Relaxed structures from a DFT study of hexafluoroacetylacetone (enol) adsorbed on Co(0001), with a full layer of H in fcc hollows

They can include metastable forms and reference structures, such as a clean host or a free molecule. Learned potentials proposed many of the starting structures, and made any amorphous part.

A slab (C5Co64F6H18O2, net moment 115.7 μB), relaxed in r2SCAN+rVV10 with the first 32 atoms held:
95
Lattice="9.8533 0 0 -4.9267 8.5332 0 0 0 28" pbc="T T F"
Co 0 1.422 5
Co 2.463 1.422 5
Co 4.927 1.422 5
Co 7.39 1.422 5
Co -1.232 3.555 5
Co 1.232 3.555 5
Co 3.695 3.555 5
Co 6.158 3.555 5
Co -2.463 5.689 5
Co 0 5.689 5
Co 2.463 5.689 5
Co 4.927 5.689 5
Co -3.695 7.822 5
Co -1.232 7.822 5
Co 1.232 7.822 5
Co 3.695 7.822 5
Co 1.232 0.711 7.001
Co 3.695 0.711 7.001
Co 6.158 0.711 7.001
Co 8.622 0.711 7.001
Co 0 2.844 7.001
Co 2.463 2.844 7.001
Co 4.927 2.844 7.001
Co 7.39 2.844 7.001
Co -1.232 4.978 7.001
Co 1.232 4.978 7.001
Co 3.695 4.978 7.001
Co 6.158 4.978 7.001
Co -2.463 7.111 7.001
Co 0 7.111 7.001
Co 2.463 7.111 7.001
Co 4.927 7.111 7.001
Co -0.024 1.436 9.053
Co 2.437 1.437 9.053
Co 4.901 1.437 9.05
Co 7.366 1.437 9.05
Co -1.257 3.57 9.053
Co 1.206 3.571 9.054
Co 3.669 3.571 9.053
Co 6.133 3.571 9.053
Co -2.489 5.703 9.056
Co -0.026 5.702 9.054
Co 2.438 5.702 9.055
Co 4.902 5.703 9.056
Co -3.72 7.837 9.056
Co -1.257 7.835 9.053
Co 1.206 7.835 9.052
Co 3.67 7.835 9.053
Co 1.206 0.724 11.04
Co 3.668 0.724 11.028
Co 6.133 0.726 11.025
Co 8.6 0.724 11.03
Co -0.024 2.86 11.03
Co 2.438 2.861 11.034
Co 4.903 2.86 11.032
Co 7.362 2.86 11.032
Co -1.259 4.992 11.038
Co 1.207 4.994 11.04
Co 3.671 4.992 11.04
Co 6.135 4.991 11.043
Co -2.488 7.124 11.039
Co -0.023 7.121 11.036
Co 2.437 7.123 11.034
Co 4.902 7.124 11.04
H 4.907 0.009 11.944
H 7.366 0.016 11.944
H 3.675 2.146 11.947
H 8.599 2.14 11.946
H 2.446 0.013 11.963
H 9.827 0.01 11.965
H 1.212 2.147 11.954
H 6.13 2.141 11.953
H -0.023 4.282 11.958
H 2.441 4.279 11.966
H 4.904 4.276 11.966
H 7.37 4.276 11.968
H -1.252 6.413 11.964
H 1.209 6.413 11.97
H 3.674 6.415 11.965
H 6.137 6.413 11.969
F 4.491 1.05 14.398
F 8.148 0.08 14.529
F 7.367 2.105 14.488
O -0.009 3.079 14.604
H 1.577 3.188 14.59
O 2.48 2.735 14.689
C -0.139 1.863 14.792
F -1.706 7.869 14.791
C 0.949 0.947 14.887
C 2.211 1.469 14.853
C 8.292 1.319 15.028
H -4.137 8.422 15.021
C 3.445 0.617 15.103
F 3.774 0.675 16.404
F 8.066 1.251 16.352

A slab (C5Co64F6H18O2, net moment 115.7 μB), relaxed in r2SCAN+rVV10 with the first 32 atoms held:
95
Lattice="9.8533 0 0 -4.9267 8.5332 0 0 0 28" pbc="T T F"
Co 0 1.422 5
Co 2.463 1.422 5
Co 4.927 1.422 5
Co 7.39 1.422 5
Co -1.232 3.555 5
Co 1.232 3.555 5
Co 3.695 3.555 5
Co 6.158 3.555 5
Co -2.463 5.689 5
Co 0 5.689 5
Co 2.463 5.689 5
Co 4.927 5.689 5
Co -3.695 7.822 5
Co -1.232 7.822 5
Co 1.232 7.822 5
Co 3.695 7.822 5
Co 1.232 0.711 7.001
Co 3.695 0.711 7.001
Co 6.158 0.711 7.001
Co 8.622 0.711 7.001
Co 0 2.844 7.001
Co 2.463 2.844 7.001
Co 4.927 2.844 7.001
Co 7.39 2.844 7.001
Co -1.232 4.978 7.001
Co 1.232 4.978 7.001
Co 3.695 4.978 7.001
Co 6.158 4.978 7.001
Co -2.463 7.111 7.001
Co 0 7.111 7.001
Co 2.463 7.111 7.001
Co 4.927 7.111 7.001
Co -0.024 1.436 9.052
Co 2.439 1.435 9.055
Co 4.901 1.436 9.056
Co 7.364 1.436 9.053
Co -1.257 3.569 9.053
Co 1.207 3.569 9.052
Co 3.671 3.568 9.054
Co 6.132 3.57 9.055
Co -2.489 5.703 9.055
Co -0.025 5.703 9.053
Co 2.439 5.702 9.051
Co 4.902 5.702 9.053
Co -3.719 7.836 9.055
Co -1.257 7.837 9.056
Co 1.206 7.836 9.054
Co 3.671 7.835 9.052
Co 1.208 0.723 11.037
Co 3.67 0.725 11.043
Co 6.132 0.725 11.039
Co 8.598 0.723 11.027
Co -0.022 2.86 11.032
Co 2.441 2.856 11.034
Co 4.904 2.855 11.041
Co 7.361 2.859 11.032
Co -1.255 4.99 11.036
Co 1.207 4.99 11.033
Co 3.67 4.989 11.029
Co 6.134 4.994 11.039
Co -2.489 7.124 11.042
Co -0.025 7.126 11.035
Co 2.438 7.124 11.03
Co 4.907 7.123 11.035
H 8.605 2.153 11.942
H 3.679 6.414 11.946
H 2.442 0.011 11.968
H 4.907 0.012 11.967
H 7.364 0.01 11.952
H 9.832 0.006 11.954
H 1.207 2.143 11.959
H 3.673 2.148 11.97
H 6.141 2.142 11.97
H -0.02 4.278 11.96
H 2.433 4.28 11.956
H 4.909 4.277 11.957
H 7.369 4.281 11.96
H -1.254 6.408 11.962
H 1.211 6.405 11.953
H 6.135 6.412 11.972
F 8.343 1 14.366
F 3.522 4.728 14.496
F 2.629 6.705 14.507
F 0.605 0.697 14.744
O -1.306 3.61 14.737
H -0.996 4.572 14.654
O 0.196 5.626 14.661
C 1.157 4.86 14.81
C -0.211 2.909 14.861
C 1.047 3.441 14.88
H 1.915 2.808 14.979
C 2.549 5.485 15.028
C -0.466 1.426 15.078
F 2.782 5.576 16.349
F 9.121 1.201 16.375

A slab (C5Co64F6H18O2, net moment 115.7 μB), relaxed in r2SCAN+rVV10 with the first 32 atoms held:
95
Lattice="9.8533 0 0 -4.9267 8.5332 0 0 0 28" pbc="T T F"
Co 0 1.422 5
Co 2.463 1.422 5
Co 4.927 1.422 5
Co 7.39 1.422 5
Co -1.232 3.555 5
Co 1.232 3.555 5
Co 3.695 3.555 5
Co 6.158 3.555 5
Co -2.463 5.689 5
Co 0 5.689 5
Co 2.463 5.689 5
Co 4.927 5.689 5
Co -3.695 7.822 5
Co -1.232 7.822 5
Co 1.232 7.822 5
Co 3.695 7.822 5
Co 1.232 0.711 7.001
Co 3.695 0.711 7.001
Co 6.158 0.711 7.001
Co 8.622 0.711 7.001
Co 0 2.844 7.001
Co 2.463 2.844 7.001
Co 4.927 2.844 7.001
Co 7.39 2.844 7.001
Co -1.232 4.978 7.001
Co 1.232 4.978 7.001
Co 3.695 4.978 7.001
Co 6.158 4.978 7.001
Co -2.463 7.111 7.001
Co 0 7.111 7.001
Co 2.463 7.111 7.001
Co 4.927 7.111 7.001
Co -0.025 1.437 9.052
Co 2.439 1.437 9.054
Co 4.902 1.437 9.056
Co 7.364 1.437 9.055
Co -1.257 3.569 9.052
Co 1.207 3.57 9.053
Co 3.671 3.57 9.056
Co 6.133 3.57 9.055
Co -2.488 5.703 9.052
Co -0.024 5.703 9.053
Co 2.44 5.704 9.055
Co 4.902 5.703 9.054
Co -3.72 7.836 9.052
Co -1.255 7.838 9.053
Co 1.208 7.837 9.055
Co 3.67 7.837 9.054
Co 1.208 0.724 11.026
Co 3.672 0.727 11.04
Co 6.133 0.724 11.041
Co 8.594 0.728 11.035
Co -0.028 2.86 11.033
Co 2.443 2.86 11.034
Co 4.902 2.858 11.043
Co 7.365 2.857 11.036
Co -1.257 4.991 11.032
Co 1.208 4.991 11.035
Co 3.671 4.994 11.042
Co 6.135 4.991 11.033
Co -2.487 7.127 11.028
Co -0.023 7.127 11.031
Co 2.442 7.125 11.04
Co 4.898 7.123 11.033
H 9.826 0.006 11.945
H 1.205 2.152 11.944
H -1.253 6.402 11.948
H 6.135 6.421 11.948
H 2.445 0.014 11.955
H 4.902 0.011 11.967
H 7.368 0.012 11.965
H 3.673 2.143 11.971
H 6.139 2.147 11.968
H 8.606 2.148 11.965
H -0.022 4.28 11.956
H 2.442 4.283 11.963
H 4.905 4.28 11.966
H 7.376 4.28 11.96
H 1.212 6.412 11.956
H 3.676 6.412 11.973
F 0.915 0.819 14.385
F -3.155 5.584 14.536
F -1.84 7.311 14.482
H 1.215 4.419 14.631
O 0.294 5.716 14.643
F 8.636 1.007 14.739
O 1.3 3.412 14.718
C -0.813 5.189 14.805
C 0.076 2.978 14.854
C -1.028 3.781 14.88
H 7.837 3.363 14.991
C -2.025 6.115 15.032
C -0.013 1.477 15.081
F 0.182 1.209 16.382
F -2.202 6.283 16.354

A slab (C5Co64F6H18O2, net moment 115.7 μB), relaxed in r2SCAN+rVV10 with the first 32 atoms held:
95
Lattice="9.8533 0 0 -4.9267 8.5332 0 0 0 28" pbc="T T F"
Co 0 1.422 5
Co 2.463 1.422 5
Co 4.927 1.422 5
Co 7.39 1.422 5
Co -1.232 3.555 5
Co 1.232 3.555 5
Co 3.695 3.555 5
Co 6.158 3.555 5
Co -2.463 5.689 5
Co 0 5.689 5
Co 2.463 5.689 5
Co 4.927 5.689 5
Co -3.695 7.822 5
Co -1.232 7.822 5
Co 1.232 7.822 5
Co 3.695 7.822 5
Co 1.232 0.711 7.001
Co 3.695 0.711 7.001
Co 6.158 0.711 7.001
Co 8.622 0.711 7.001
Co 0 2.844 7.001
Co 2.463 2.844 7.001
Co 4.927 2.844 7.001
Co 7.39 2.844 7.001
Co -1.232 4.978 7.001
Co 1.232 4.978 7.001
Co 3.695 4.978 7.001
Co 6.158 4.978 7.001
Co -2.463 7.111 7.001
Co 0 7.111 7.001
Co 2.463 7.111 7.001
Co 4.927 7.111 7.001
Co -0.024 1.436 9.055
Co 2.438 1.437 9.056
Co 4.901 1.437 9.053
Co 7.367 1.437 9.052
Co -1.255 3.57 9.051
Co 1.208 3.569 9.054
Co 3.669 3.571 9.054
Co 6.134 3.57 9.052
Co -2.488 5.704 9.053
Co -0.024 5.704 9.051
Co 2.439 5.703 9.053
Co 4.902 5.704 9.055
Co -3.72 7.838 9.056
Co -1.257 7.837 9.054
Co 1.208 7.836 9.052
Co 3.671 7.837 9.055
Co 1.208 0.726 11.042
Co 3.67 0.727 11.04
Co 6.134 0.724 11.027
Co 8.598 0.725 11.037
Co -0.023 2.858 11.034
Co 2.441 2.857 11.041
Co 4.898 2.861 11.031
Co 7.369 2.861 11.031
Co -1.255 4.992 11.032
Co 1.206 4.99 11.029
Co 3.671 4.995 11.039
Co 6.135 4.991 11.036
Co -2.489 7.127 11.034
Co -0.025 7.127 11.029
Co 2.444 7.125 11.034
Co 4.901 7.125 11.041
H 6.143 2.156 11.939
H 1.216 6.416 11.944
H 2.445 0.013 11.967
H 4.901 0.013 11.954
H 7.369 0.008 11.955
H 9.833 0.012 11.967
H 1.21 2.15 11.969
H 3.678 2.143 11.97
H 8.596 2.146 11.96
H -0.03 4.28 11.957
H 2.446 4.278 11.958
H 4.906 4.282 11.959
H 7.371 4.28 11.959
H -1.251 6.406 11.95
H 3.672 6.413 11.972
H 6.136 6.41 11.961
F 5.954 1.09 14.378
F 1.065 4.905 14.496
F 0.135 6.865 14.481
F 8.078 0.826 14.736
O 6.112 3.7 14.747
H 6.402 4.669 14.664
O -2.279 5.745 14.666
C -1.303 4.998 14.809
C 7.221 3.021 14.865
C -1.385 3.577 14.879
H -0.504 2.961 14.972
C 0.077 5.651 15.018
C 6.996 1.533 15.082
F 0.309 5.764 16.338
F 6.746 1.3 16.38

A slab (C5Co64F6H18O2, net moment 98.7 μB), relaxed in rev-vdW-DF2 with the first 32 atoms held:
95
Lattice="9.8918 0 0 -4.9459 8.5665 0 0 0 28.1092" pbc="T T F"
Co 0 1.428 5.019
Co 2.473 1.428 5.019
Co 4.946 1.428 5.019
Co 7.419 1.428 5.019
Co -1.237 3.569 5.019
Co 1.237 3.569 5.019
Co 3.709 3.569 5.019
Co 6.182 3.569 5.019
Co -2.473 5.711 5.019
Co 0 5.711 5.019
Co 2.473 5.711 5.019
Co 4.946 5.711 5.019
Co -3.709 7.853 5.019
Co -1.237 7.853 5.019
Co 1.237 7.853 5.019
Co 3.709 7.853 5.019
Co 1.237 0.714 7.028
Co 3.709 0.714 7.028
Co 6.182 0.714 7.028
Co 8.656 0.714 7.028
Co 0 2.855 7.028
Co 2.473 2.855 7.028
Co 4.946 2.855 7.028
Co 7.419 2.855 7.028
Co -1.237 4.997 7.028
Co 1.237 4.997 7.028
Co 3.709 4.997 7.028
Co 6.182 4.997 7.028
Co -2.473 7.139 7.028
Co 0 7.139 7.028
Co 2.473 7.139 7.028
Co 4.946 7.139 7.028
Co -0.001 1.428 9.047
Co 2.472 1.428 9.049
Co 4.944 1.429 9.049
Co 7.417 1.428 9.047
Co -1.238 3.57 9.047
Co 1.236 3.57 9.045
Co 3.708 3.569 9.048
Co 6.18 3.571 9.049
Co -2.475 5.712 9.049
Co -0.002 5.712 9.047
Co 2.472 5.712 9.046
Co 4.945 5.712 9.048
Co -3.71 7.853 9.048
Co 1.235 7.854 9.048
Co 3.709 7.853 9.046
Co -1.238 7.854 9.05
Co 1.235 0.714 11.031
Co 3.708 0.715 11.034
Co 6.18 0.715 11.03
Co 8.653 0.713 11.024
Co -0.001 2.857 11.027
Co 2.471 2.856 11.028
Co 4.944 2.856 11.033
Co 7.415 2.857 11.026
Co -1.24 4.999 11.028
Co 1.235 4.999 11.025
Co 3.708 4.998 11.026
Co 6.18 4.999 11.032
Co -2.475 7.14 11.033
Co -0.002 7.141 11.029
Co 2.471 7.14 11.025
Co 4.945 7.14 11.029
H 7.413 0.002 11.947
H -1.237 2.148 11.941
H -0.004 4.287 11.946
H 2.462 4.287 11.946
H 1.233 6.422 11.946
H 3.707 6.43 11.945
H 2.467 0.002 11.957
H 4.943 0.003 11.957
H 9.885 0.001 11.951
H 1.229 2.145 11.952
H 3.703 2.148 11.957
H 6.179 2.144 11.954
H 4.941 4.286 11.953
H 7.414 4.287 11.952
H -1.242 6.425 11.954
H 6.175 6.428 11.957
F 8.014 1.293 14.48
F 3.381 4.775 14.597
F 2.583 6.812 14.581
H -1.153 4.866 14.721
O 0.081 5.849 14.733
F 0.242 0.881 14.831
O -1.524 3.908 14.806
C -0.465 3.146 14.947
C 1.009 5.033 14.895
C 0.825 3.618 14.97
H 1.666 2.939 15.084
C 2.436 5.593 15.119
C -0.795 1.673 15.178
F 8.838 1.469 16.493
F 2.666 5.687 16.453

A slab (C5Co64F6H18O2, net moment 100.5 μB), relaxed in vdW-DF2 with the first 32 atoms held:
95
Lattice="10.2031 0 0 -5.1016 8.8362 0 0 0 28.994" pbc="T T F"
Co 0 1.472 5.178
Co 2.55 1.472 5.178
Co 5.102 1.472 5.178
Co 7.652 1.472 5.178
Co -1.276 3.681 5.178
Co 1.276 3.681 5.178
Co 3.826 3.681 5.178
Co 6.377 3.681 5.178
Co -2.55 5.891 5.178
Co 0 5.891 5.178
Co 2.55 5.891 5.178
Co 5.102 5.891 5.178
Co -3.826 8.1 5.178
Co -1.276 8.1 5.178
Co 1.276 8.1 5.178
Co 3.826 8.1 5.178
Co 1.276 0.736 7.25
Co 3.826 0.736 7.25
Co 6.377 0.736 7.25
Co 8.928 0.736 7.25
Co 0 2.945 7.25
Co 2.55 2.945 7.25
Co 5.102 2.945 7.25
Co 7.652 2.945 7.25
Co -1.276 5.155 7.25
Co 1.276 5.155 7.25
Co 3.826 5.155 7.25
Co 6.377 5.155 7.25
Co -2.55 7.363 7.25
Co 0 7.363 7.25
Co 2.55 7.363 7.25
Co 5.102 7.363 7.25
Co -0.001 1.474 9.331
Co 2.549 1.474 9.334
Co 5.099 1.475 9.335
Co 7.649 1.475 9.333
Co -1.279 3.684 9.331
Co 1.274 3.683 9.329
Co 3.824 3.683 9.333
Co 6.374 3.684 9.334
Co -2.554 5.893 9.334
Co -0.003 5.893 9.331
Co 2.549 5.893 9.33
Co 5.1 5.893 9.333
Co -3.827 8.102 9.333
Co -1.278 8.102 9.336
Co 1.272 8.103 9.333
Co 3.825 8.101 9.331
Co 1.272 0.739 11.38
Co 3.823 0.74 11.385
Co 6.373 0.74 11.383
Co 8.923 0.738 11.372
Co -0.002 2.949 11.371
Co 2.547 2.948 11.379
Co 5.098 2.948 11.384
Co 7.646 2.95 11.378
Co -1.28 5.158 11.379
Co 1.272 5.157 11.372
Co 3.823 5.157 11.375
Co 6.373 5.158 11.383
Co -2.555 7.367 11.385
Co -0.005 7.368 11.379
Co 2.547 7.369 11.373
Co 5.1 7.367 11.378
H 2.542 0.005 12.277
H 5.095 0.005 12.276
H 7.644 0.006 12.268
H 10.196 0.003 12.267
H -1.279 2.22 12.256
H 1.263 2.216 12.271
H 3.816 2.217 12.277
H 6.371 2.214 12.276
H -0.006 4.423 12.265
H 2.538 4.426 12.268
H 5.094 4.424 12.273
H 7.647 4.425 12.274
H -1.283 6.629 12.274
H 1.271 6.626 12.261
H 3.821 6.636 12.258
H 6.367 6.633 12.276
F 9.234 1.236 14.84
F 3.676 5.452 14.954
F 2.637 7.406 14.96
H -0.98 4.865 15.147
O 0.254 6.133 15.139
O -1.123 3.881 15.245
F 1.185 1.196 15.334
C 1.269 5.437 15.312
C 0.079 3.321 15.392
C 1.268 3.997 15.416
H 2.194 3.457 15.535
C 2.637 6.165 15.506
C -0.006 1.809 15.613
F -0.314 1.545 16.925
F 2.896 6.289 16.852
